Relaxed structures from a DFT study of a Si dangling bond (backed by two Ge and one Si) near the interface of HfO2/SiO2 on Si0.75Ge0.25(001) strained to Si

They can include metastable forms and reference structures, such as a clean host or a free molecule. Learned potentials proposed many of the starting structures, and made any amorphous part.

A reaction's end (Ge22H6Hf33NO130Si100, net moment 1 μB), relaxed in r2SCAN:
292
Lattice="10.8885 0 0 0 10.8885 0 1.0626 -0.3853 38.1647" pbc="T T T"
O 2.79 2.802 0.065
O 8.356 8.078 0.11
Si 4.035 3.857 0.233
H 10.593 5.658 0.163
Si 9.481 9.258 0.211
Si 2.072 7.114 0.298
Si 4.112 9.444 0.304
Si 1.586 1.738 0.35
Si 7.201 6.976 0.422
Si 7.54 1.846 0.507
Si 9.18 3.624 0.474
Si 0.263 8.144 1.499
Si 8.516 0.046 1.612
Ge 2.835 0.072 1.564
Si 5.665 2.768 1.59
Si 3.088 5.52 1.639
Ge 5.6 8.198 1.64
Ge 10.934 2.738 1.778
Ge 8.254 5.368 1.771
Si 4.295 1.395 2.946
Ge 1.554 4.213 2.987
Si 9.796 6.788 2.958
Si 1.528 9.524 2.98
Ge 7.034 9.627 2.971
Si 6.878 4.067 3.146
Si 4.345 6.818 3.118
Si 9.749 1.277 3.17
Si 5.614 0.049 4.372
Ge 2.931 2.749 4.363
Si 8.334 2.704 4.412
Si 0.195 5.507 4.428
Si 2.914 8.201 4.374
Ge 8.405 8.169 4.352
Si 5.641 5.477 4.524
Si 0.256 10.842 4.469
Si 1.583 1.373 5.8
Si 6.974 1.37 5.758
Si 4.249 4.116 5.796
Si 9.724 4.09 5.768
Si 7.041 6.832 5.824
Si 1.561 6.853 5.753
Si 9.744 9.522 5.781
Si 4.287 9.553 5.767
Ge 8.352 0.004 7.139
Ge 5.606 2.72 7.145
Si 2.962 0.047 7.162
Si 0.2 2.733 7.155
Ge 2.895 5.486 7.168
Si 8.407 5.47 7.167
Ge 11.068 8.147 7.173
Si 5.656 8.197 7.164
Si 9.73 1.373 8.527
Si 1.532 4.105 8.549
Ge 6.995 4.122 8.54
Si 4.311 6.824 8.545
Ge 1.567 9.57 8.54
Si 4.288 1.373 8.586
Si 9.719 6.797 8.598
Si 7.004 9.537 8.563
Si 5.685 0.03 9.934
Si 11.032 0.003 9.91
Si 2.94 2.794 9.9
Si 5.626 5.47 9.944
Si 8.355 8.182 9.943
Ge 8.351 2.7 9.95
Si 11.087 5.446 9.952
Ge 2.957 8.178 9.957
Si 1.547 1.396 11.134
Si 9.694 4.112 11.289
Si 1.555 6.806 11.327
Si 6.979 6.829 11.29
Si 4.367 9.563 11.29
Si 6.995 1.343 11.399
Si 4.302 4.114 11.357
Si 9.69 9.543 11.352
Ge 2.951 0.106 12.511
Ge 11.049 2.657 12.549
Si 2.969 5.532 12.705
Ge 8.326 5.474 12.697
Si 11.089 8.179 12.683
Si 8.329 -0.026 12.8
Si 5.652 2.73 12.764
Ge 5.675 8.189 12.751
Ge 1.556 4.07 13.89
Si 1.638 9.593 13.879
Si 4.28 1.328 14.081
Si 9.761 1.316 14.07
Si 9.736 6.846 14.082
Si 6.976 4.099 14.164
Si 4.229 6.907 14.189
Ge 7.027 9.521 14.353
Si 2.632 2.498 15.235
Si 10.91 5.208 15.238
Si 0.537 0.172 15.304
Si 8.703 2.965 15.324
Si 3.249 8.764 15.357
Si 5.045 10.414 15.405
Si 5.831 5.753 15.452
Si 8.244 7.829 15.63
O 1.561 1.371 15.752
O 9.809 4.097 15.809
O 7.054 6.745 15.896
H 0.789 5.817 16.345
O 3.062 3.298 16.583
O 8.166 2.19 16.663
O 11.177 10.239 16.711
H 5.282 -0.043 16.814
O 2.463 8.64 16.828
O 5.108 5.401 16.874
O 8.889 8.068 17.13
Si 1.264 9.354 17.681
Si 2.588 3.372 18.125
O 6.466 3.541 18.06
Si 7.852 2.708 18.162
O 1.062 3.964 18.238
O 10.024 5.9 18.168
Si 5.306 4.645 18.278
Si 9.778 7.49 18.365
O 11.209 8.242 18.387
O 2.679 1.894 18.75
O 9.219 3.456 18.661
O 3.819 4.213 18.8
Si 10.496 4.478 18.81
O 1.951 10.255 18.84
O 7.448 1.488 19.12
O 5.939 5.571 19.451
Si 2.056 0.747 19.682
O 8.996 7.728 19.798
O 11.443 1.268 20.048
O 6.659 10.061 20.141
Si 7.523 0.537 20.41
O 10.722 4.722 20.383
O 9.117 0.244 20.608
O 2.916 0.558 21.035
Si 6.377 5.177 20.962
Si 10.382 1.021 21.215
O 7.822 4.521 21.239
Si 9.187 7.979 21.39
Hf 5.99 8.786 21.466
O 5.275 4.143 21.593
O 6.372 6.647 21.672
O 7.061 1.206 21.799
O 3.242 5.743 21.824
O 10.354 8.943 21.756
Hf 9.708 4.452 21.986
O 10.022 2.404 22.062
O 4.141 8.217 22.051
O 9.314 6.568 22.244
O 7.844 8.558 22.217
O 2.84 3.128 22.324
Si 3.879 4.35 22.349
O 1.54 7.683 22.312
O 11.043 0.27 22.495
Si 3.003 7.169 22.532
O 5.386 10.261 22.732
Hf 3.135 1.019 22.942
O 11.282 4.802 23.306
Hf 0.685 9.222 23.286
O 2.577 9.941 23.45
Hf 7.57 6.62 23.492
Hf 6.568 0.837 23.686
O 4.891 1.942 23.738
O 1.582 1.801 23.896
O 3.831 4.582 24.008
O 6.459 4.991 23.98
Hf 10.426 1.527 24.115
O 8.849 4.85 24.112
O 8.399 1.966 24.164
O 3.335 7.189 24.208
O 5.87 7.597 24.205
Hf 1.836 3.815 24.331
Hf 4.431 9.177 24.281
O 11.453 7.814 24.821
Hf 10.42 6.019 24.89
O 8.72 7.438 24.945
O 10.626 10.588 24.891
O 6.211 10.133 25.046
Hf 5.028 5.906 25.144
O 3.706 0.322 25.217
Hf 7.494 3.591 25.17
O 10.988 3.06 25.417
O 1.369 5.465 25.627
O 6.569 1.656 25.7
Hf 4.53 2.184 25.874
O 2.706 2.998 26.06
O 5.578 3.995 26.092
Hf 2.146 7.301 26.169
O 3.705 8.757 26.186
O 6.69 6.256 26.482
O 3.75 6.006 26.67
O 8.595 9.753 26.678
O 9.779 5.98 26.766
Hf 6.812 -0.258 26.907
Hf 8.289 7.569 26.938
Hf 10.513 10.406 26.945
O 1.445 0.761 27.008
O 1.269 9.104 27.027
O 7.986 3.74 27.064
Hf 3.01 10.459 27.058
O 9.913 1.438 27.188
Hf 0.929 2.701 27.313
O 4.679 0.878 27.509
O 6.486 8.801 27.707
Hf 6.498 4.899 28.047
O 1.933 6.887 28.231
O 9.962 7.926 28.181
O 7.255 1.118 28.343
O 10.378 3.898 28.359
Hf 8.866 2.478 28.531
O 2.227 3.776 28.481
O 4.891 3.657 28.615
Hf 3.368 5.455 28.655
O 8.011 6.154 28.707
Hf 9.944 5.838 28.908
O 5.215 6.374 29.006
O 2.757 9.706 29.022
O 10.606 10.318 29.03
Hf 0.82 8.495 29.135
Hf 5.587 1.866 29.356
O 0.907 1.851 29.507
Hf 5.765 8.312 29.536
O 7.284 3.448 29.559
O 5.403 10.47 29.811
O 3.716 1.492 30.048
O 11.058 6.917 30.274
O 9.262 1.861 30.429
Hf 2.341 2.95 30.359
O 2.893 5.094 30.544
O 7.379 8.19 30.521
Hf 10.88 0.471 30.742
Hf 3.599 10.351 30.665
O 9.526 4.646 30.897
O 4.397 8.453 31.029
O 0.899 9.343 31.044
O 5.833 2.482 31.395
Hf 7.913 3.216 31.546
O 1.929 0.842 31.75
O 1.043 3.668 31.818
Si 10.565 4.487 32.114
Si 7.704 8.382 32.092
O 3.487 3.36 32.231
O 7.058 4.901 32.225
Hf 11.155 7.847 32.296
O 9.866 0.075 32.441
O 2.388 7.189 32.407
O 9.163 7.82 32.364
O 7.449 9.926 32.473
Hf 2.505 5.164 32.62
Si 4.816 2.576 32.673
O 7.789 1.679 32.776
O 11.224 5.792 32.788
O 3.195 9.816 32.832
O 6.489 7.563 32.901
O 4.239 1.093 33.04
Si 8.39 0.223 33.087
Si 2.727 0.45 33.135
O 4.713 5.921 33.097
Hf 4.059 7.937 33.08
O 9.743 3.57 33.215
Si 6.363 5.911 33.24
O 5.419 3.287 34.011
O 11.199 8.693 34.092
O 1.887 0.743 34.448
O 2.442 5.201 34.591
O 7.186 5.809 34.648
O 8.232 0.041 34.71
Si 9.936 3.385 34.869
O 3.423 7.641 34.949
O 11.46 2.841 35.264
O 8.708 2.495 35.361
O 9.272 7.422 35.392
O 3.445 2.515 35.472
Si 5.081 2.763 35.538
O 9.633 4.87 35.453
Si 10.759 8.119 35.526
Si 1.927 1.899 35.59
Si 8.47 6.034 35.623
Si 2.476 6.476 35.585
Si 7.766 1.213 35.726
O 6.147 1.518 35.674
O 11.836 6.957 35.892
O 5.419 3.765 36.778
O 10.809 9.189 36.77
H 10.999 4.986 36.86
O 2.928 5.92 37.049
O 1.852 1.219 37.053
O 7.859 5.969 37.121
O 8.135 0.801 37.227
H 1.448 4.179 37.343
H 5.839 9.648 37.276
N 11.437 4.529 37.663
O 4.062 7.97 37.955

A reaction's end (Ge22H6Hf33NO130Si100, net moment 1 μB), relaxed in r2SCAN:
292
Lattice="10.8885 0 0 0 10.8885 0 1.0626 -0.3853 38.1647" pbc="T T T"
O 2.795 2.783 0.094
O 8.331 8.122 0.14
Si 4.04 3.845 0.223
Si 9.497 9.257 0.209
Si 1.535 1.773 0.321
Si 9.107 3.798 0.271
Si 2.039 7.085 0.297
Si 4.077 9.44 0.305
Si 7.221 6.974 0.418
Si 7.604 1.805 0.464
Si 0.265 8.137 1.507
Si 8.52 0.026 1.63
Ge 2.806 0.094 1.572
Si 5.726 2.773 1.574
Si 3.079 5.502 1.644
Ge 5.59 8.193 1.638
Ge 10.91 2.754 1.824
Ge 8.306 5.413 1.821
Si 4.32 1.397 2.928
Ge 1.56 4.2 3.005
Si 9.828 6.809 2.993
Si 1.516 9.534 2.986
Ge 7.029 9.608 2.98
Si 4.333 6.814 3.116
Si 9.726 1.282 3.196
Si 6.9 4.091 3.151
Si 5.617 0.048 4.377
Ge 2.961 2.744 4.374
Si 8.327 2.719 4.448
Si 2.909 8.208 4.381
Ge 8.415 8.174 4.377
Si 0.253 -0.035 4.485
Si 0.217 5.507 4.454
Si 5.643 5.483 4.529
Si 1.595 1.378 5.806
Si 6.966 1.371 5.774
Si 4.26 4.123 5.812
Si 9.733 4.099 5.787
Si 7.044 6.835 5.834
Si 1.571 6.861 5.774
Si 9.742 9.535 5.802
Si 4.287 9.556 5.774
Si 2.966 0.047 7.175
Ge 8.352 0.014 7.16
Si 0.211 2.739 7.167
Ge 5.608 2.725 7.166
Ge 2.904 5.492 7.187
Si 8.409 5.476 7.183
Si 5.658 8.202 7.175
Ge 11.071 8.154 7.189
Si 9.739 1.38 8.54
Si 4.287 1.377 8.601
Si 1.538 4.111 8.564
Ge 7 4.125 8.557
Si 4.319 6.83 8.561
Si 9.721 6.804 8.613
Si 7.005 9.541 8.577
Ge 1.571 9.574 8.556
Si 5.685 0.034 9.947
Si 11.036 0.008 9.925
Si 2.942 2.799 9.916
Ge 8.359 2.706 9.966
Si 5.632 5.474 9.96
Si 11.09 5.452 9.965
Ge 2.962 8.182 9.972
Si 8.357 8.188 9.957
Si 1.548 1.402 11.15
Si 9.698 4.119 11.303
Si 1.558 6.81 11.34
Si 6.982 6.835 11.305
Si 4.369 9.569 11.305
Si 6.998 1.347 11.409
Si 4.306 4.118 11.371
Si 9.692 9.548 11.366
Ge 2.953 0.111 12.525
Ge 11.051 2.663 12.563
Si 2.971 5.536 12.717
Ge 8.328 5.479 12.711
Si 11.091 8.182 12.695
Si 8.331 -0.022 12.813
Si 5.656 2.734 12.776
Ge 5.677 8.195 12.764
Ge 1.557 4.075 13.902
Si 1.64 9.597 13.889
Si 4.282 1.333 14.094
Si 9.762 1.32 14.081
Si 9.739 6.851 14.095
Si 6.978 4.104 14.177
Si 4.23 6.913 14.199
Ge 7.027 9.526 14.366
Si 2.633 2.502 15.247
Si 0.537 0.175 15.315
Si 8.704 2.968 15.337
Si 10.913 5.213 15.252
Si 3.249 8.769 15.369
Si 5.046 10.418 15.419
Si 5.83 5.758 15.462
Si 8.244 7.833 15.64
O 1.562 1.373 15.758
O 9.811 4.1 15.817
O 7.054 6.749 15.902
H 0.793 5.822 16.357
O 3.058 3.303 16.593
O 8.163 2.191 16.671
O 11.176 10.24 16.718
H 5.284 -0.036 16.826
O 2.461 8.641 16.836
O 5.101 5.407 16.879
O 8.889 8.075 17.136
Si 1.262 9.356 17.692
Si 2.581 3.376 18.136
O 6.458 3.545 18.055
Si 7.844 2.712 18.171
O 1.055 3.967 18.242
O 10.019 5.902 18.167
Si 5.3 4.65 18.284
Si 9.775 7.492 18.373
O 11.208 8.242 18.393
O 9.211 3.461 18.664
O 2.673 1.897 18.757
O 3.813 4.219 18.806
Si 10.489 4.482 18.817
O 1.95 10.259 18.844
O 7.434 1.494 19.126
O 5.937 5.576 19.451
Si 2.052 0.75 19.692
O 8.989 7.731 19.8
O 11.437 1.269 20.052
O 6.648 10.065 20.143
Si 7.514 0.539 20.415
O 10.716 4.73 20.388
O 9.11 0.249 20.602
O 2.912 0.56 21.041
Si 6.372 5.183 20.965
Si 10.372 1.025 21.218
O 7.815 4.524 21.235
Si 9.18 7.985 21.394
Hf 5.981 8.793 21.475
O 5.267 4.15 21.59
O 6.369 6.655 21.67
O 7.056 1.205 21.806
O 3.233 5.747 21.82
O 10.351 8.948 21.75
Hf 9.699 4.455 21.992
O 4.129 8.22 22.036
O 10.013 2.409 22.06
O 9.307 6.573 22.244
O 7.84 8.566 22.219
O 2.837 3.129 22.322
Si 3.871 4.355 22.347
O 1.531 7.687 22.312
O 11.027 0.272 22.498
Si 2.995 7.175 22.528
O 5.37 10.271 22.737
Hf 3.134 1.023 22.95
O 11.276 4.804 23.304
Hf 0.677 9.226 23.288
Hf 7.564 6.629 23.494
O 2.569 9.944 23.451
Hf 6.561 0.84 23.695
O 4.887 1.95 23.745
O 1.575 1.802 23.893
O 3.822 4.59 24.005
O 6.451 4.999 23.971
Hf 10.418 1.528 24.119
O 8.842 4.855 24.108
O 8.391 1.97 24.163
O 3.33 7.197 24.204
O 5.861 7.608 24.196
Hf 1.829 3.817 24.331
Hf 4.42 9.184 24.288
O 11.448 7.819 24.821
Hf 10.414 6.025 24.887
O 8.716 7.446 24.942
O 10.619 10.589 24.893
O 6.204 10.136 25.049
Hf 5.02 5.913 25.137
O 3.7 0.326 25.218
Hf 7.485 3.597 25.165
O 10.983 3.061 25.414
O 1.363 5.469 25.623
O 6.564 1.659 25.706
Hf 4.525 2.187 25.883
O 2.7 3 26.057
O 5.571 4.001 26.081
Hf 2.139 7.304 26.17
O 3.699 8.76 26.19
O 6.683 6.26 26.47
O 3.743 6.009 26.665
O 8.585 9.759 26.678
O 9.773 5.985 26.759
Hf 6.801 -0.256 26.915
Hf 8.281 7.575 26.936
Hf 10.503 10.406 26.949
O 1.438 0.761 27.002
O 1.264 9.106 27.029
O 7.98 3.745 27.057
Hf 3.001 10.46 27.064
O 9.906 1.439 27.188
Hf 0.921 2.701 27.312
O 4.675 0.874 27.511
O 6.479 8.799 27.707
Hf 6.49 4.901 28.037
O 1.928 6.889 28.231
O 9.955 7.934 28.175
O 7.25 1.12 28.347
O 10.374 3.9 28.346
Hf 8.86 2.485 28.531
O 2.22 3.776 28.477
O 4.884 3.648 28.593
Hf 3.359 5.455 28.651
O 8.003 6.161 28.689
Hf 9.935 5.841 28.901
O 5.208 6.368 28.998
O 2.747 9.711 29.028
O 10.599 10.322 29.032
Hf 0.813 8.499 29.137
Hf 5.58 1.871 29.355
O 0.905 1.846 29.499
Hf 5.754 8.304 29.536
O 7.273 3.453 29.552
O 5.4 10.463 29.813
O 3.711 1.489 30.049
O 11.05 6.92 30.268
O 9.262 1.875 30.427
Hf 2.335 2.946 30.353
O 2.903 5.087 30.542
O 7.367 8.161 30.517
Hf 10.875 0.475 30.747
Hf 3.6 10.349 30.673
O 9.503 4.677 30.842
O 4.384 8.442 31.027
O 0.881 9.344 31.047
O 5.808 2.516 31.386
Hf 7.897 3.223 31.546
O 1.919 0.838 31.761
O 1.014 3.678 31.776
Si 10.536 4.498 32.06
Si 7.687 8.37 32.087
O 3.45 3.347 32.244
O 7.057 4.908 32.241
Hf 11.14 7.847 32.296
O 9.841 0.074 32.433
O 2.366 7.183 32.405
O 9.148 7.818 32.369
O 7.426 9.917 32.445
Hf 2.471 5.157 32.614
O 7.745 1.663 32.744
Si 4.795 2.58 32.668
O 11.197 5.786 32.769
O 3.193 9.81 32.831
O 6.471 7.564 32.903
O 4.242 1.086 33.023
Si 8.359 0.215 33.064
Si 2.727 0.445 33.144
O 9.679 3.564 33.121
O 4.699 5.915 33.098
Hf 4.038 7.924 33.086
Si 6.347 5.913 33.251
O 5.398 3.288 34.009
O 11.196 8.684 34.095
O 1.926 0.721 34.478
O 2.419 5.188 34.58
O 8.188 0.033 34.687
O 7.153 5.831 34.67
Si 9.903 3.382 34.781
O 3.403 7.616 34.954
O 11.406 2.766 35.071
O 8.673 2.496 35.29
O 9.619 4.881 35.326
O 9.259 7.435 35.403
O 3.415 2.539 35.48
Si 5.048 2.766 35.532
Si 10.755 8.107 35.528
Si 1.882 1.933 35.576
Si 8.477 6.03 35.604
Si 2.451 6.449 35.589
Si 7.74 1.22 35.69
O 6.12 1.522 35.68
O 11.818 6.941 35.901
O 5.402 3.764 36.776
O 10.819 9.185 36.773
H 11.341 4.747 36.851
O 1.821 1.217 37.036
O 2.904 5.898 37.054
O 7.898 5.959 37.123
O 8.142 0.807 37.189
H 5.797 9.641 37.273
H 9.105 3.756 37.429
N 11.529 4.016 37.525
H 1.501 4.224 38.009
O 4.041 7.947 37.983

A reaction's end (Ge22H6Hf33NO130Si100, net moment 1 μB), relaxed in r2SCAN:
292
Lattice="10.8885 0 0 0 10.8885 0 1.0626 -0.3853 38.1647" pbc="T T T"
O 2.792 2.801 0.064
O 8.357 8.078 0.109
Si 4.037 3.857 0.232
H 10.594 5.653 0.162
Si 9.482 9.257 0.211
Si 2.073 7.113 0.298
Si 4.112 9.443 0.303
Si 1.588 1.737 0.35
Si 7.202 6.976 0.421
Si 7.543 1.848 0.506
Si 9.182 3.623 0.48
Si 0.265 8.143 1.498
Si 8.519 0.047 1.61
Ge 2.837 0.071 1.563
Si 5.668 2.769 1.588
Si 3.089 5.52 1.639
Ge 5.601 8.198 1.64
Ge 0.05 2.737 1.781
Ge 8.254 5.369 1.772
Si 4.297 1.395 2.944
Ge 1.556 4.213 2.988
Si 9.798 6.789 2.958
Si 1.53 9.524 2.98
Ge 7.035 9.628 2.97
Si 6.879 4.067 3.146
Si 4.346 6.817 3.118
Si 9.751 1.276 3.171
Si 5.615 0.049 4.371
Ge 2.933 2.749 4.362
Si 8.336 2.704 4.411
Si 0.197 5.507 4.428
Si 2.915 8.201 4.373
Ge 8.406 8.17 4.351
Si 5.642 5.477 4.524
Si 0.258 10.842 4.469
Si 1.585 1.373 5.799
Si 6.976 1.37 5.757
Si 4.251 4.116 5.796
Si 9.725 4.09 5.767
Si 7.043 6.833 5.823
Si 1.562 6.853 5.753
Si 9.745 9.522 5.781
Si 4.288 9.554 5.766
Ge 8.354 0.004 7.138
Ge 5.608 2.72 7.144
Si 2.964 0.048 7.161
Si 0.201 2.733 7.154
Ge 2.897 5.486 7.168
Si 8.409 5.47 7.166
Ge 11.069 8.147 7.172
Si 5.657 8.197 7.163
Si 9.732 1.373 8.526
Si 1.533 4.105 8.548
Ge 6.996 4.122 8.539
Si 4.313 6.824 8.544
Ge 1.569 9.57 8.54
Si 4.29 1.373 8.585
Si 9.721 6.796 8.598
Si 7.006 9.537 8.562
Si 5.686 0.03 9.933
Si 11.033 0.003 9.909
Ge 8.352 2.701 9.949
Si 2.942 2.794 9.899
Si 5.628 5.47 9.943
Si 8.357 8.182 9.942
Si 11.089 5.446 9.952
Ge 2.959 8.178 9.956
Si 1.548 1.396 11.134
Si 9.695 4.112 11.288
Si 1.557 6.806 11.326
Si 6.98 6.829 11.289
Si 4.369 9.563 11.29
Si 6.996 1.343 11.398
Si 4.304 4.114 11.356
Si 9.691 9.543 11.351
Ge 2.952 0.106 12.511
Ge 11.05 2.657 12.549
Si 2.97 5.531 12.704
Ge 8.327 5.474 12.696
Si 11.09 8.179 12.682
Si 8.331 -0.026 12.8
Si 5.653 2.73 12.763
Ge 5.676 8.189 12.751
Ge 1.557 4.07 13.889
Si 1.639 9.593 13.878
Si 4.281 1.329 14.081
Si 9.762 1.316 14.069
Si 9.737 6.847 14.082
Si 6.977 4.1 14.163
Si 4.23 6.907 14.188
Ge 7.028 9.521 14.353
Si 2.633 2.498 15.235
Si 10.912 5.208 15.237
Si 0.538 0.172 15.303
Si 8.704 2.966 15.323
Si 3.25 8.764 15.356
Si 5.046 10.414 15.405
Si 5.833 5.753 15.451
Si 8.245 7.829 15.63
O 1.562 1.371 15.752
O 9.81 4.098 15.809
O 7.055 6.745 15.896
H 0.79 5.818 16.345
O 3.062 3.298 16.583
O 8.165 2.192 16.662
O 11.178 10.239 16.71
H 5.283 -0.044 16.814
O 2.463 8.639 16.828
O 5.11 5.399 16.873
O 8.89 8.069 17.129
Si 1.264 9.354 17.68
Si 2.587 3.372 18.125
O 6.464 3.538 18.064
Si 7.852 2.707 18.162
O 1.061 3.964 18.238
O 10.024 5.9 18.167
Si 5.305 4.645 18.278
Si 9.778 7.49 18.364
O 11.21 8.242 18.387
O 9.218 3.457 18.66
O 2.679 1.895 18.75
O 3.818 4.214 18.799
Si 10.495 4.478 18.809
O 1.952 10.255 18.838
O 7.451 1.484 19.118
O 5.939 5.571 19.451
Si 2.056 0.747 19.681
O 8.996 7.728 19.797
O 11.442 1.267 20.047
O 6.658 10.06 20.14
Si 7.524 0.536 20.409
O 10.721 4.722 20.383
O 9.117 0.242 20.609
O 2.915 0.557 21.034
Si 6.377 5.176 20.961
Si 10.382 1.021 21.215
O 7.821 4.521 21.238
Si 9.187 7.979 21.39
Hf 5.99 8.786 21.465
O 5.275 4.143 21.592
O 6.372 6.646 21.672
O 7.06 1.206 21.798
O 3.242 5.743 21.823
O 10.354 8.943 21.756
Hf 9.708 4.451 21.985
O 10.022 2.404 22.062
O 4.14 8.216 22.051
O 9.314 6.567 22.243
O 7.844 8.557 22.216
O 2.84 3.127 22.323
Si 3.879 4.349 22.348
O 1.54 7.683 22.311
O 11.043 0.27 22.495
Si 3.003 7.169 22.531
O 5.386 10.261 22.731
Hf 3.135 1.019 22.941
O 11.282 4.801 23.305
Hf 0.685 9.221 23.286
O 2.577 9.941 23.449
Hf 7.57 6.619 23.491
Hf 6.568 0.837 23.685
O 4.89 1.941 23.737
O 1.582 1.8 23.896
O 3.831 4.582 24.007
O 6.459 4.99 23.979
Hf 10.426 1.526 24.114
O 8.849 4.849 24.111
O 8.398 1.966 24.163
O 3.335 7.188 24.207
O 5.869 7.597 24.205
Hf 1.836 3.814 24.331
Hf 4.431 9.176 24.28
O 11.452 7.813 24.82
Hf 10.42 6.018 24.889
O 8.72 7.437 24.945
O 10.626 10.588 24.891
O 6.211 10.132 25.044
Hf 5.028 5.905 25.143
O 3.706 0.322 25.216
Hf 7.494 3.59 25.169
O 10.988 3.059 25.416
O 1.369 5.465 25.626
O 6.569 1.656 25.699
Hf 4.53 2.183 25.873
O 2.706 2.997 26.059
O 5.578 3.995 26.091
Hf 2.146 7.301 26.169
O 3.705 8.757 26.186
O 6.69 6.255 26.482
O 3.749 6.006 26.67
O 8.595 9.753 26.677
O 9.779 5.979 26.766
Hf 6.812 -0.259 26.906
Hf 8.289 7.568 26.937
Hf 10.513 10.405 26.944
O 1.445 0.76 27.007
O 1.269 9.103 27.026
O 7.985 3.74 27.063
Hf 3.01 10.459 27.057
O 9.913 1.437 27.188
Hf 0.928 2.7 27.312
O 4.679 0.878 27.508
O 6.486 8.801 27.707
Hf 6.497 4.898 28.047
O 1.933 6.887 28.231
O 9.961 7.925 28.18
O 7.255 1.117 28.343
O 10.378 3.897 28.359
Hf 8.866 2.478 28.53
O 2.227 3.775 28.48
O 4.891 3.656 28.614
Hf 3.368 5.454 28.654
O 8.011 6.153 28.707
Hf 9.944 5.837 28.907
O 5.214 6.373 29.006
O 2.756 9.705 29.021
O 10.606 10.317 29.029
Hf 0.82 8.494 29.134
Hf 5.586 1.865 29.355
O 0.907 1.85 29.506
Hf 5.765 8.311 29.536
O 7.284 3.447 29.559
O 5.402 10.469 29.81
O 3.716 1.491 30.048
O 11.057 6.916 30.273
O 9.262 1.86 30.428
Hf 2.341 2.949 30.358
O 2.892 5.093 30.543
O 7.378 8.189 30.521
Hf 10.88 0.47 30.741
Hf 3.598 10.35 30.665
O 9.526 4.645 30.897
O 4.397 8.452 31.029
O 0.899 9.342 31.043
O 5.833 2.481 31.395
Hf 7.913 3.215 31.546
O 1.928 0.841 31.75
O 1.043 3.667 31.818
Si 10.565 4.486 32.114
Si 7.703 8.382 32.092
O 3.488 3.359 32.231
O 7.058 4.9 32.224
Hf 11.155 7.846 32.296
O 9.865 0.075 32.441
O 2.387 7.188 32.406
O 9.163 7.82 32.363
O 7.449 9.925 32.473
Hf 2.505 5.163 32.62
Si 4.816 2.575 32.673
O 7.789 1.678 32.776
O 11.224 5.792 32.787
O 3.194 9.815 32.832
O 6.489 7.562 32.901
O 4.239 1.092 33.04
Si 8.39 0.222 33.087
Si 2.727 0.449 33.135
O 4.713 5.92 33.097
Hf 4.058 7.936 33.08
O 9.743 3.569 33.215
Si 6.363 5.91 33.24
O 5.419 3.286 34.011
O 11.199 8.691 34.092
O 1.887 0.743 34.448
O 2.442 5.199 34.591
O 7.187 5.807 34.648
O 8.232 0.04 34.71
Si 9.936 3.384 34.869
O 3.422 7.639 34.949
O 11.46 2.841 35.265
O 8.708 2.495 35.362
O 9.271 7.422 35.391
O 3.445 2.514 35.471
Si 5.081 2.762 35.538
O 9.633 4.869 35.453
Si 10.758 8.118 35.526
Si 1.927 1.898 35.59
Si 8.47 6.034 35.623
Si 2.474 6.474 35.585
Si 7.766 1.213 35.726
O 6.147 1.517 35.675
O 11.834 6.955 35.892
O 5.419 3.765 36.777
O 10.81 9.189 36.769
H 10.996 4.979 36.86
O 2.925 5.918 37.049
O 1.852 1.22 37.053
O 7.859 5.969 37.121
O 8.136 0.801 37.227
H 1.445 4.171 37.341
H 5.839 9.646 37.275
N 11.436 4.523 37.663
O 4.063 7.968 37.953
